Relaxed surfaces of Cd6HfO8 (Fm-3m)

Miller indices refer to the conventional cell with roughly a = 9.4 Å. A slab's termination, or an adsorbate's site, needn't be the most stable one. Unless it was free, the lattice is the bulk crystal's, which may come from another functional.

A (100) slab (18 Cd, 3 Hf and 24 O atoms), relaxed in r2SCAN with the first 15 atoms held:
45
Lattice="6.6382 0 0 0 6.6382 0 0 0 26.9834" pbc="T T F"
O 3.319 3.319 12.194
O 3.319 0 12.443
Cd 1.66 1.66 12.443
Cd 4.979 1.66 12.443
O 0 3.319 12.443
Cd 1.66 4.979 12.443
Cd 4.979 4.979 12.443
O 0 0 12.691
Hf 0 0 14.789
Cd 3.319 0 14.789
O 1.484 1.484 14.789
O 5.154 1.484 14.789
Cd 0 3.319 14.789
O 1.484 5.154 14.789
O 5.154 5.154 14.789
O 0 0 7.457
O 3.319 0 7.808
Cd 1.588 1.588 7.81
Cd 5.051 1.588 7.81
O 0 3.319 7.808
Cd 1.588 5.051 7.81
Cd 5.051 5.051 7.81
O 3.319 3.319 7.943
Cd 3.319 0 10.114
O 1.839 1.839 10.107
O 4.8 1.839 10.107
Cd 0 3.319 10.114
Hf 3.319 3.319 10.07
O 1.839 4.8 10.107
O 4.8 4.8 10.107
O 0 0 16.89
O 3.319 0 17.136
Cd 1.636 1.636 17.15
Cd 5.002 1.636 17.15
O 0 3.319 17.136
Cd 1.636 5.002 17.15
Cd 5.002 5.002 17.15
O 3.319 3.319 17.28
Hf 3.319 3.319 19.264
Cd 3.319 0 19.51
O 1.867 1.867 19.469
O 4.771 1.867 19.469
Cd 0 3.319 19.51
O 1.867 4.771 19.469
O 4.771 4.771 19.469

A (210) slab (30 Cd, 5 Hf and 40 O atoms), relaxed in r2SCAN with the first 30 atoms held:
75
Lattice="9.3878 0 0 -4.6939 10.4959 0 0 0 24.7799" pbc="T T F"
O 4.694 3.976 10.76
Cd 2.347 4.198 10.871
Cd 7.041 4.198 10.871
O -2.347 9.446 10.871
Cd 0 9.446 10.871
O 2.347 9.446 10.871
Cd 4.694 9.446 10.871
O 0 4.421 10.982
O 4.694 1.161 11.698
Cd 2.347 1.05 11.921
Cd 7.041 1.05 11.921
O -2.098 6.298 11.921
Hf 0 6.298 11.921
O 2.098 6.298 11.921
O 0 0.938 12.143
O 0 8.174 12.859
Cd 0 3.149 12.97
O 2.347 3.149 12.97
Cd 4.694 3.149 12.97
O 7.041 3.149 12.97
Cd -2.347 8.397 12.97
Cd 2.347 8.397 12.97
O 4.694 8.619 13.081
O 0 5.359 13.798
Hf 0 0 14.02
O 2.098 0 14.02
O 7.289 0 14.02
Cd -2.347 5.248 14.02
Cd 2.347 5.248 14.02
O 4.694 5.137 14.242
O 3.02 9.09 6.822
O -2.801 9.067 7.327
O 0.338 3.556 7.693
Cd 2.399 3.437 7.808
Hf 4.719 9.024 7.818
Cd 1.577 9.935 7.9
O 4.468 3.177 8
Cd 2.468 0.103 8.706
Cd -0.104 5.385 8.723
Cd 4.808 5.295 8.807
O -0.013 0.139 8.913
O 4.709 0.2 8.898
O 2.517 5.417 8.946
Cd -0.584 2.218 9.007
O -2.382 5.468 8.977
O 4.649 7.647 9.26
Hf 4.792 2.168 9.717
O 2.618 2.005 9.827
Cd -2.367 7.438 9.812
O 6.848 2.121 9.859
Cd 2.418 7.361 9.911
O 0.031 7.253 9.99
O 0.029 1.886 14.968
O 2.327 7.317 15.05
O -2.39 7.37 15.08
Cd -0.026 7.438 15.138
Cd 2.35 2.041 15.183
Cd 7.088 2.083 15.187
Cd 4.64 7.37 15.22
O 4.67 2.346 15.468
O 4.68 9.494 15.881
O 6.771 4.13 16.013
Hf 4.739 4.351 16.046
Cd -2.259 9.422 16.073
Cd 2.245 9.373 16.059
O 2.661 4.124 16.165
O -0.009 9.318 16.311
Cd 1.152 5.202 16.895
Cd 4.739 0.811 16.996
O 2.2 0.849 17.113
O 7.154 0.826 17.093
Cd -0.015 0.879 17.139
O 4.968 6.01 17.134
Cd -2.298 6.101 17.148
O -0.286 6.475 17.302

A (310) slab (42 Cd, 7 Hf and 56 O atoms), relaxed in r2SCAN with the first 37 atoms held:
105
Lattice="9.3878 0 0 0 14.8435 0 0 0 24.8841" pbc="T T F"
O 4.694 3.789 10.975
O 0 10.897 11.132
Cd 2.347 3.711 11.211
Cd 7.041 3.711 11.211
Cd 2.347 11.133 11.211
Cd 7.041 11.133 11.211
O 4.694 11.368 11.289
O 0 3.632 11.447
Cd 0 5.937 11.953
O 2.347 5.937 11.953
Cd 4.694 5.937 11.953
O 7.041 5.937 11.953
O 2.596 13.359 11.953
Hf 4.694 13.359 11.953
O 6.792 13.359 11.953
O 0 8.243 12.459
O 4.694 0.506 12.617
Cd 2.347 0.742 12.695
Cd 7.041 0.742 12.695
Cd 2.347 8.164 12.695
Cd 7.041 8.164 12.695
O 0 0.978 12.774
O 4.694 8.085 12.931
Hf 0 2.969 13.437
O 2.098 2.969 13.437
O 7.289 2.969 13.437
Cd 0 10.39 13.437
O 2.347 10.39 13.437
Cd 4.694 10.39 13.437
O 7.041 10.39 13.437
O 4.694 12.696 13.944
O 0 4.959 14.101
Cd 2.347 5.195 14.18
Cd 7.041 5.195 14.18
Cd 2.347 12.617 14.18
Cd 7.041 12.617 14.18
O 4.694 5.431 14.258
O 1.948 0.286 7.364
O 7.434 0.284 7.37
Cd 9.386 7.66 7.504
O 2.216 7.703 7.566
O 7.167 7.701 7.573
Hf 9.385 0.395 7.734
Cd 4.696 7.831 7.734
O 4.694 9.948 7.879
Cd 2.412 2.286 8.202
Cd 6.969 2.284 8.202
O 4.69 2.486 8.286
Cd 2.407 9.769 8.295
Cd 6.981 9.77 8.298
O 9.387 2.19 8.431
O 9.387 9.733 8.494
O 2.635 4.383 8.994
O 6.749 4.381 8.99
Cd 4.694 11.804 9.008
O 2.326 11.883 9.04
O 7.062 11.883 9.039
Hf 4.693 4.339 9.092
Cd 0 11.924 9.119
O 4.692 6.398 9.33
O 0.001 14.143 9.379
Cd 2.451 14.114 9.441
Cd 2.269 6.589 9.54
Cd 7.117 6.587 9.549
Cd 6.939 14.112 9.456
O 0 6.925 9.774
O 4.691 13.955 9.892
O 2.388 1.432 10.446
O 6.997 1.433 10.447
Cd 4.693 1.424 10.466
Hf 0.001 8.912 10.455
O 2.085 8.888 10.499
O 7.303 8.891 10.504
Cd -0.001 1.477 10.587
O 9.308 12.468 14.488
O 6.842 7.458 14.902
O 7.042 14.783 14.914
Cd 4.691 0.106 15.018
O 2.518 7.552 14.974
O 2.256 14.803 14.952
Hf 4.676 7.37 15.066
Cd 9.308 0.041 15.154
O 9.353 2.278 15.452
O 4.784 9.405 15.546
Cd 2.459 2.191 15.58
Cd 6.881 2.202 15.601
Cd 7.034 9.561 15.638
Cd 0.374 7.514 15.669
O 0.003 9.719 15.721
Cd 2.596 9.72 15.688
O 4.674 2.154 15.875
O 2.308 4.264 16.221
Cd 4.588 4.324 16.349
O 7.014 4.275 16.277
Hf 0.019 11.814 16.339
O 2.047 11.622 16.419
Cd 0.069 4.349 16.46
O 7.385 11.497 16.71
O 4.926 6.534 16.875
Cd 5.813 12.709 17.03
O 0.264 13.623 17.128
Cd 2.38 13.8 17.135
Cd 6.986 6.342 17.165
O 4.417 14.089 17.169
O 9.048 6.352 17.25

A (511) slab (36 Cd, 6 Hf and 48 O atoms), relaxed in r2SCAN with the first 34 atoms held:
90
Lattice="6.6382 0 0 -3.3191 17.2466 0 0 0 25.8401" pbc="T T F"
O 1.835 0.489 11.113
O 4.803 0.489 11.113
O 0 8.943 11.066
O 3.319 8.875 11.305
Cd 0 1.916 11.517
Hf 3.319 1.916 11.517
Cd -1.66 10.54 11.517
Cd 1.66 10.54 11.517
O 0 12.204 11.73
O 1.835 3.344 11.921
O 4.803 3.344 11.921
O 3.319 12.136 11.969
Cd 3.319 5.11 12.421
Cd -1.66 13.733 12.421
Cd 1.66 13.733 12.421
O 1.835 6.876 12.92
O 4.803 6.876 12.92
O 0 15.33 12.872
O 3.319 15.263 13.111
Cd 0 8.304 13.324
Hf 3.319 8.304 13.324
Cd -1.66 16.927 13.324
Cd 1.66 16.927 13.324
O 3.319 1.345 13.536
O -1.835 9.732 13.728
O 1.835 9.732 13.728
O 0 1.278 13.776
Cd 1.66 2.874 14.227
Cd 4.979 2.874 14.227
Cd 3.319 11.498 14.227
O 3.319 4.471 14.679
O -1.835 13.264 14.727
O 1.835 13.264 14.727
O 0 4.404 14.918
O 5.098 6.657 7.035
O 1.504 5.047 7.49
Cd 3.241 6.246 7.739
O 0.019 13.818 7.784
Hf 0.141 6.389 7.93
Cd -1.626 15.185 8.044
O 3.329 16.533 8.013
Cd 1.65 15.195 8.076
O 1.213 7.976 8.311
O -0.009 16.796 8.498
Cd 0.179 9.764 8.839
Cd 1.576 0.883 8.863
Cd 5.042 0.9 8.859
O -0.006 2.46 9.263
O -1.336 11.26 9.275
O 1.577 11.439 9.323
O 3.367 2.53 9.446
Cd 1.658 4.051 9.605
Hf 0.027 12.789 9.608
Cd 4.975 4.085 9.806
O -0.267 5.814 9.781
Cd 3.364 12.643 9.752
O 3.26 5.784 10.016
O -1.598 14.095 10.087
O 1.5 14.217 10.158
Cd 1.665 7.367 10.686
Cd 0.011 15.947 10.697
Cd 4.963 7.334 10.756
Hf 3.316 14.694 15.126
Cd 1.745 6.108 15.234
Cd 4.972 6.11 15.221
Cd -0.004 14.66 15.179
O 3.372 7.732 15.343
O 0.067 7.534 15.394
O -1.841 16.104 15.511
O 1.84 16.102 15.507
Cd 0.02 0.646 16.258
Cd 1.328 9.399 16.251
Cd -1.733 9.265 16.364
O 3.207 10.756 16.417
O 1.512 2.437 16.516
O 5.168 2.391 16.504
O -0.04 11.203 16.599
Hf -0.008 3.8 16.788
Cd -1.735 12.357 16.88
Cd 1.623 12.432 16.899
Cd 3.324 3.747 16.986
O 3.316 13.901 17.147
O 1.446 5.139 17.414
O 5.139 5.111 17.368
O 0.023 14.42 17.527
Cd 0.03 6.769 17.847
O -0.211 8.783 17.855
Cd -1.695 15.583 17.855
Cd 1.714 15.619 17.855
O 3.341 16.833 18.246

A (311) slab (24 Cd, 4 Hf and 32 O atoms), relaxed in r2SCAN with the first 23 atoms held:
60
Lattice="6.6382 0 0 -3.3191 11.0082 0 0 0 26.0973" pbc="T T F"
O 3.319 10.113 11.296
O 0 10.007 11.521
O 1.484 4.662 11.596
O 5.154 4.662 11.596
Cd 1.66 0.5 12.229
Cd 4.979 0.5 12.229
Hf 0 6.004 12.229
Cd 3.319 6.004 12.229
O 0 2.001 12.936
O -1.484 7.347 12.861
O 1.484 7.347 12.861
O 3.319 1.895 13.161
Cd 1.66 3.503 13.644
Cd 4.979 3.503 13.644
Cd 0 9.007 13.644
O 0 5.11 14.127
O 3.319 5.004 14.351
O -1.484 10.667 14.426
O 1.484 10.667 14.426
Cd 0 1.001 15.059
Hf 3.319 1.001 15.059
Cd -1.66 6.505 15.059
Cd 1.66 6.505 15.059
O 0 1.311 7.63
Cd 1.651 2.63 8.13
Cd 4.988 2.63 8.13
Cd 3.319 8.186 8.138
O 3.319 3.964 8.284
O 0 4.086 8.848
O -1.843 9.655 8.784
O 1.843 9.655 8.784
Hf 0 0.06 9.266
Cd 1.673 5.408 9.44
Cd 4.965 5.408 9.44
Cd 0 10.866 9.413
O 3.319 6.854 9.882
O 1.547 1.272 10.024
O 5.091 1.272 10.024
O 0 6.911 10.295
Cd 0 2.96 10.898
Cd -1.675 8.533 10.901
Cd 1.675 8.533 10.901
O 1.836 2.344 15.646
O 4.802 2.344 15.646
O 0 7.988 15.659
O 3.319 8.035 15.933
Cd -1.62 9.508 16.585
Cd 1.62 9.508 16.585
Cd 3.319 3.992 16.703
O 3.319 0.02 16.916
O 1.898 5.686 17.189
O 4.74 5.686 17.189
O 0 0.31 17.292
Hf 3.319 7.168 17.749
Cd 0 6.834 17.842
Cd 1.697 1.462 17.89
Cd 4.941 1.462 17.89
O -1.7 8.15 18.378
O 1.7 8.15 18.378
O 3.319 2.617 18.483

A (111) slab (12 Cd, 2 Hf and 16 O atoms), relaxed in r2SCAN with the first 11 atoms held:
30
Lattice="6.6382 0 0 -3.3191 5.7489 0 0 0 25.6966" pbc="T T F"
Cd 3.319 0 11.422
Cd -1.66 2.874 11.422
Cd 1.66 2.874 11.422
O 0 3.833 12.777
O 1.835 1.06 12.92
O 4.803 1.06 12.92
O 3.319 3.63 12.92
Cd 0 1.916 14.132
Hf 3.319 1.916 14.132
Cd -1.66 4.791 14.132
Cd 1.66 4.791 14.132
O -1.596 2.911 7.779
O 1.596 2.911 7.779
O 0 5.676 7.779
Hf 0 3.833 8.518
Cd 1.69 0.976 8.786
Cd 4.948 0.976 8.786
Cd 3.319 3.798 8.786
O 0 2.099 9.996
O -1.502 4.7 9.996
O 1.502 4.7 9.996
O 3.319 1.916 10.265
O 3.319 0.176 15.363
O 1.812 2.786 15.363
O 4.826 2.786 15.363
O 0 0 16.102
Cd 1.742 1.006 16.902
Cd 4.896 1.006 16.902
Cd 3.319 3.737 16.902
O 3.319 1.916 18

A (110) slab (24 Cd, 4 Hf and 32 O atoms), relaxed in r2SCAN:
60
Lattice="6.6382 0 0 0 9.3878 0 0 0 28.2764" pbc="T T F"
O 0 1.131 7.505
O 1.809 4.492 7.626
O 4.83 4.492 7.626
Cd 1.631 2.389 7.732
Cd 5.007 2.389 7.732
Cd 0 5.413 8.214
Hf 3.319 4.837 8.996
O 3.319 2.466 9.079
Cd 0 9.228 9.188
O 3.319 6.761 9.326
O 0 7.146 9.379
O 1.905 4.569 10.59
O 4.733 4.569 10.59
Cd 1.657 6.919 10.806
Cd 4.981 6.919 10.806
O 1.463 0.242 10.939
O 5.176 0.242 10.939
Cd 1.679 2.472 10.938
Cd 4.959 2.472 10.938
Cd 3.319 0.034 12.409
O 0 7.384 12.408
Hf 0 0.076 12.461
O 0 2.197 12.538
Cd 3.319 4.725 12.459
O 3.319 7.093 12.462
O 3.319 2.371 12.581
O 1.482 0.059 13.93
O 5.156 0.059 13.93
Cd 1.657 7.09 14.09
Cd 4.981 7.09 14.09
Cd 1.662 2.396 14.187
Cd 4.976 2.396 14.187
O 1.837 4.753 14.347
O 4.801 4.753 14.347
O 3.319 6.891 15.739
O 0 7.065 15.695
Cd 0 0.031 15.818
O 0 2.399 15.815
Hf 3.319 4.77 15.815
O 3.319 2.69 15.868
Cd 0 4.728 15.868
O 1.857 4.936 17.338
O 4.782 4.936 17.338
Cd 1.64 7.166 17.338
Cd 4.999 7.166 17.338
Cd 1.662 2.225 17.471
Cd 4.976 2.225 17.471
O 1.414 9.263 17.687
O 5.224 9.263 17.687
O 0 2.067 18.95
O 3.319 2.452 18.897
Cd 3.319 4.534 19.089
O 0 7.16 19.197
Hf 0 0.143 19.281
Cd 3.319 0.719 20.063
Cd 1.688 7.083 20.545
Cd 4.95 7.083 20.545
O 1.511 9.186 20.651
O 5.128 9.186 20.651
O 3.319 5.825 20.772

A (311) slab (48 Cd, 8 Hf and 64 O atoms), relaxed in r2SCAN:
120
Lattice="6.6382 0 0 0 22.0164 0 0 0 26.3222" pbc="T T F"
O 6.474 0.386 7.653
Cd 6.617 2.735 7.777
Cd 5.375 20.484 7.76
O 3.302 10.586 7.862
Cd 2.257 8.887 8.235
O 1.849 15.972 8.155
O 1.369 4.315 8.281
O 5.203 4.455 8.259
O 4.955 15.913 8.286
O 3.43 21.403 8.377
O 0.254 10.057 8.488
O 4.873 18.655 8.619
Cd 3.318 5.537 8.718
Cd 0.069 17.166 8.664
O 1.619 6.999 8.75
Cd 5.038 11.289 8.819
Hf 3.381 17.038 8.753
Hf 6.614 5.797 8.948
Cd 1.716 11.693 8.883
Cd 1.593 0.383 8.99
Cd 4.85 0.831 9.186
O 5.166 7.112 9.419
O 1.944 18.474 9.437
O 3.227 13.112 9.736
O 6.575 12.867 9.756
O 3.207 1.994 10.036
O 6.557 2.098 9.972
Cd 4.967 14.489 9.963
Cd 1.628 14.608 9.972
Cd 6.367 8.953 10.249
Cd 3.264 20.062 10.18
Cd 1.637 3.497 10.525
O 3.44 16.346 10.639
Cd 4.97 3.576 10.671
O 0.078 5.173 10.832
O 0.059 16.047 10.86
O 3.285 5.035 11.022
O 1.502 10.694 11.221
O 5.084 10.654 11.178
O 1.758 21.727 11.18
O 4.742 21.711 11.236
Cd 1.642 17.582 11.529
Cd 5.008 17.487 11.634
Cd 4.849 6.594 11.714
Hf 6.624 12.001 11.674
Cd 3.275 12.115 11.738
Hf 3.252 1.002 11.899
Cd 1.631 6.453 11.891
Cd 6.596 1.017 11.968
O 6.599 7.973 12.269
O 5.138 13.378 12.308
O 3.313 19.058 12.315
O 1.403 13.335 12.442
O 6.544 18.917 12.54
O 4.746 2.324 12.567
O 1.809 2.372 12.558
O 3.217 7.895 12.666
Cd 6.623 15.012 12.924
Cd 1.598 9.493 13.119
Cd 1.605 20.502 13.137
Cd 4.917 9.521 13.204
Cd 4.924 20.529 13.185
Cd 3.303 4.002 13.398
O 6.536 11.119 13.656
O 3.225 0.097 13.782
O 5.128 16.642 13.764
O 1.427 16.69 13.755
O 4.722 5.68 13.881
O 1.819 5.636 14.015
O 6.632 21.973 14.007
O 3.28 11.042 14.053
Cd 4.95 12.561 14.431
Cd 3.277 17.997 14.354
Hf 6.571 18.012 14.424
Cd 6.594 6.899 14.584
Hf 3.305 7.014 14.648
Cd 1.53 12.42 14.608
Cd 1.689 1.527 14.689
Cd 4.961 1.432 14.793
O 4.821 8.32 15.101
O 1.765 8.361 15.144
O 1.423 19.319 15.086
O 5.077 19.304 15.142
O 6.604 13.98 15.301
O 3.378 2.967 15.463
O 3.397 13.841 15.49
O 0.121 2.668 15.683
Cd 1.651 15.438 15.651
Cd 4.956 15.518 15.797
Cd 3.048 10.061 16.074
Cd 6.583 20.969 16.142
O 6.527 17.02 16.287
Cd 4.948 4.406 16.35
Cd 1.648 4.525 16.359
O 3.238 16.917 16.35
O 6.546 5.902 16.586
O 3.255 6.147 16.566
O 5.263 0.54 16.885
O 1.847 11.903 16.903
Cd 1.531 18.183 17.136
Cd 4.912 18.631 17.333
Cd 5.035 7.321 17.439
Hf 3.295 13.217 17.374
Cd 1.719 7.725 17.504
Hf 0.062 1.977 17.569
O 4.938 12.015 17.572
Cd 6.637 13.478 17.604
O 1.553 0.359 17.704
Cd 3.388 1.848 17.658
O 3.573 8.958 17.834
O 0.111 19.628 17.945
O 1.636 3.101 18.036
O 4.688 14.699 18.041
Cd 5.576 10.127 18.087
O 1.883 14.559 18.064
O 5.168 3.043 18.167
O 6.621 8.428 18.461
Cd 3.297 16.279 18.546
Cd 2.056 20.547 18.562
O 3.155 18.628 18.669

A (221) slab (42 Cd, 7 Hf and 56 O atoms), relaxed in r2SCAN with the first 37 atoms held:
105
Lattice="6.6382 0 0 0 19.9146 0 0 0 25.9525" pbc="T T F"
O 1.484 0.495 11.246
O 5.154 0.495 11.246
Cd 0 5.532 11.412
Hf 3.319 5.532 11.412
Cd 3.319 15.489 11.412
O 1.484 10.569 11.577
O 5.154 10.569 11.577
O 3.319 3.553 12.111
O 0 3.319 12.194
Cd 1.66 8.298 12.194
Cd 4.979 8.298 12.194
O 3.319 13.276 12.194
Cd 1.66 18.255 12.194
Cd 4.979 18.255 12.194
O 0 13.042 12.277
O 1.835 6.026 12.811
O 4.803 6.026 12.811
Cd 0 1.106 12.976
Hf 0 11.064 12.976
Cd 3.319 11.064 12.976
O 1.835 16.101 13.142
O 4.803 16.101 13.142
O 0 9.085 13.676
Cd 1.66 3.872 13.759
Cd 4.979 3.872 13.759
O 3.319 8.851 13.759
Cd 1.66 13.83 13.759
Cd 4.979 13.83 13.759
O 3.319 18.574 13.841
O 0 18.808 13.759
O 1.484 11.558 14.375
O 5.154 11.558 14.375
Cd 3.319 6.638 14.541
Cd 0 16.596 14.541
Hf 3.319 16.596 14.541
O 1.484 1.718 14.707
O 5.154 1.718 14.707
O 3.276 12.68 7.077
O 5.021 15.494 7.694
O 1.698 15.554 7.682
Cd 1.728 1.591 7.758
O 3.328 6.521 7.798
Cd 3.289 10.653 7.803
Hf 3.339 14.417 7.804
Cd 0.064 14.19 8.011
Cd 3.329 4.558 8.371
O 1.643 9.518 8.389
O 4.973 9.578 8.399
O 1.527 19.459 8.449
O 4.986 19.357 8.595
O 3.259 2.46 8.944
Cd 1.663 17.323 8.913
Cd 5.016 17.253 8.923
Cd 1.774 7.474 9.017
Cd 4.842 7.532 9.002
O 0.076 1.977 9.147
O 0.01 12.577 9.294
Cd 0.004 10.133 9.585
Hf 6.531 0.028 9.725
O 3.325 14.028 9.705
Cd 3.304 0.074 9.937
O 1.807 5.02 10.095
O 4.829 4.982 10.092
O 0.059 17.875 10.423
Cd 5.026 2.804 10.512
O 3.325 17.506 10.467
O 6.629 7.7 10.558
Cd 1.669 2.797 10.684
Cd 1.691 12.671 10.688
Cd 4.955 12.667 10.679
O 3.325 7.528 10.838
O 3.325 14.6 15.115
Cd 1.691 9.456 15.265
Cd 4.955 9.46 15.274
Cd 1.669 19.33 15.269
O 6.629 14.427 15.394
Cd 5.026 19.324 15.441
O 0.059 4.252 15.529
O 3.325 4.621 15.485
O 1.807 17.107 15.858
O 4.829 17.146 15.86
Cd 3.304 2.139 16.015
Hf 6.531 2.185 16.228
O 3.325 8.099 16.247
Cd 0.004 11.995 16.368
O 0.01 9.55 16.658
O 0.076 0.236 16.806
Cd 1.774 14.653 16.936
Cd 1.663 4.805 17.039
Cd 5.016 4.875 17.029
Cd 4.842 14.595 16.951
O 3.259 19.667 17.009
O 4.986 2.771 17.357
O 1.527 2.668 17.504
O 4.973 12.549 17.554
O 1.643 12.61 17.564
Cd 3.329 17.57 17.582
Cd 0.064 7.937 17.942
Hf 3.339 7.711 18.148
Cd 3.289 11.474 18.15
Cd 1.728 0.622 18.195
O 3.328 15.607 18.155
O 1.698 6.574 18.271
O 5.021 6.633 18.258
O 3.276 9.447 18.875
